Relaxed structures: Pm-3m Ba3SnO(110) on P-6m2 WC(11-20)

2 cells of Ba3SnO(110) on 6 of WC(11-20), with [001] along [0001]; the film is strained by +4.2% and −1.9% in the plane and −0.7% along its normal. The learned potential PET-MAD placed the film on the substrate, for up to three pairs of terminations. DFT then relaxed up to 6 Å on each side of the interface, with the rest of the substrate held and the rest of the film rigid, and the same atoms of each slab alone.

The interface (18 Ba, 48 C, 6 O, 6 Sn and 48 W atoms), relaxed in r2SCAN+rVV10:
126
Lattice="5.6658 0 0 0 15.0944 0 0 0 35.84" pbc="T T F"
W 0 2.423 6.635
W 2.833 2.423 6.635
W 0 7.454 6.635
W 2.833 7.454 6.635
W 0 12.486 6.635
W 2.833 12.486 6.635
C 1.417 0.961 6.668
C 4.25 0.961 6.668
C 1.417 5.992 6.668
C 4.25 5.992 6.668
C 1.417 11.024 6.668
C 4.25 11.024 6.668
W 0.001 0.006 7.932
W 2.834 0.006 7.932
W 0.001 5.037 7.932
W 2.834 5.037 7.932
W 0.001 10.069 7.932
W 2.834 10.069 7.932
C 1.415 3.365 7.963
C 4.248 3.365 7.963
C 1.415 8.396 7.963
C 4.248 8.396 7.963
C 1.415 13.428 7.963
C 4.248 13.428 7.963
C 1.415 0.836 9.433
C 4.248 0.836 9.433
W 0 2.526 9.433
W 2.833 2.526 9.433
C 1.415 5.867 9.433
C 4.248 5.867 9.433
W 0 7.557 9.433
W 2.833 7.557 9.433
C 1.415 10.899 9.433
C 4.248 10.899 9.433
W 0 12.589 9.433
W 2.833 12.589 9.433
W 0.001 0 10.877
W 2.834 0 10.877
C 1.414 3.351 10.882
C 4.247 3.351 10.882
W 0.001 5.031 10.877
W 2.834 5.031 10.877
C 1.414 8.382 10.882
C 4.247 8.382 10.882
W 0.001 10.063 10.877
W 2.834 10.063 10.877
C 1.414 13.414 10.882
C 4.247 13.414 10.882
C 1.416 0.845 12.332
C 4.249 0.847 12.332
W 0 2.517 12.347
W 2.832 2.517 12.347
C 1.417 5.865 12.332
C 4.249 5.866 12.333
W 0 7.54 12.335
W 2.833 7.54 12.335
C 1.416 10.909 12.312
C 4.249 10.914 12.311
W 2.832 12.586 12.333
W 5.665 12.586 12.333
W -0.001 10.072 13.748
W 2.833 10.072 13.749
W 2.834 0.014 13.784
W 5.662 0.013 13.785
C 4.249 3.349 13.808
C 1.417 3.352 13.804
W 0.001 5.026 13.791
W 2.834 5.026 13.794
C 1.417 8.38 13.77
C 4.249 8.378 13.777
C 1.415 13.434 13.775
C 4.248 13.429 13.779
C 1.416 10.935 15.183
C 4.249 10.941 15.187
W 2.83 12.595 15.247
W 5.665 12.595 15.244
C 4.243 0.841 15.277
C 1.416 0.86 15.256
W 0.002 2.525 15.295
W 2.832 2.529 15.294
C 1.42 5.863 15.263
C 4.25 5.857 15.276
W 2.837 7.53 15.253
W 5.664 7.53 15.252
C 1.415 8.56 16.431
W 2.857 10.008 16.52
W 5.643 10.004 16.517
C 1.417 13.562 16.499
C 1.412 3.497 16.59
C 4.254 3.492 16.567
C 4.245 8.485 16.575
C 4.242 13.513 16.592
W 0.009 15.021 16.644
W 0.014 4.993 16.679
W 2.829 4.983 16.686
W 2.807 15.03 16.655
Ba 1.385 12.15 18.676
Ba 1.484 7.542 18.803
Sn 4.22 14.13 19.062
Ba 4.729 2.395 19.185
Sn 4.321 5.818 19.272
Ba 4.346 9.592 19.906
O 1.292 2.356 20.362
O 1.305 9.744 20.443
Ba 1.636 4.403 21.271
Ba 1.624 0.525 21.729
Ba 1.545 11.685 21.991
Ba 1.465 8.034 22.334
Sn 4.323 2.179 23.856
O 1.49 5.951 23.856
Ba 4.323 5.952 23.856
Sn 4.323 9.726 23.856
O 1.49 13.498 23.856
Ba 4.323 13.499 23.856
Ba 1.494 3.784 25.474
Ba 1.494 11.331 25.474
Ba 1.492 0.049 26.052
Ba 1.492 7.596 26.052
Sn 4.322 5.745 27.522
Sn 4.322 13.293 27.522
O 1.475 2.426 27.644
O 1.475 9.973 27.644
Ba 4.327 2.013 27.694
Ba 4.327 9.56 27.694
Ba 1.485 4.417 29.122
Ba 1.485 11.964 29.122

The strained slab of Pm-3m Ba3SnO(110) alone (18 Ba, 6 O and 6 Sn atoms), relaxed in r2SCAN+rVV10:
30
Lattice="5.6658 0 0 0 15.0944 0 0 0 24" pbc="T T F"
Ba 1.468 4.602 6.684
Ba 1.473 12.163 6.68
O 1.626 10.158 8.147
Ba 4.172 2.067 8.164
O 1.61 2.599 8.157
Ba 4.163 9.615 8.156
Sn 4.289 5.845 8.413
Sn 4.293 13.396 8.412
Ba 1.419 0.223 10.063
Ba 1.416 7.767 10.069
Ba 1.405 3.969 10.255
Ba 1.4 11.518 10.251
Sn 4.258 2.247 12.056
O 1.425 6.019 12.056
Ba 4.258 6.02 12.056
Sn 4.258 9.795 12.056
O 1.425 13.567 12.056
Ba 4.258 13.567 12.056
Ba 1.429 3.853 13.674
Ba 1.429 11.4 13.674
Ba 1.427 0.117 14.252
Ba 1.427 7.665 14.252
Sn 4.257 5.814 15.722
Sn 4.257 13.361 15.722
O 1.41 2.494 15.844
O 1.41 10.041 15.844
Ba 4.261 2.081 15.894
Ba 4.261 9.629 15.894
Ba 1.42 4.485 17.322
Ba 1.42 12.032 17.322
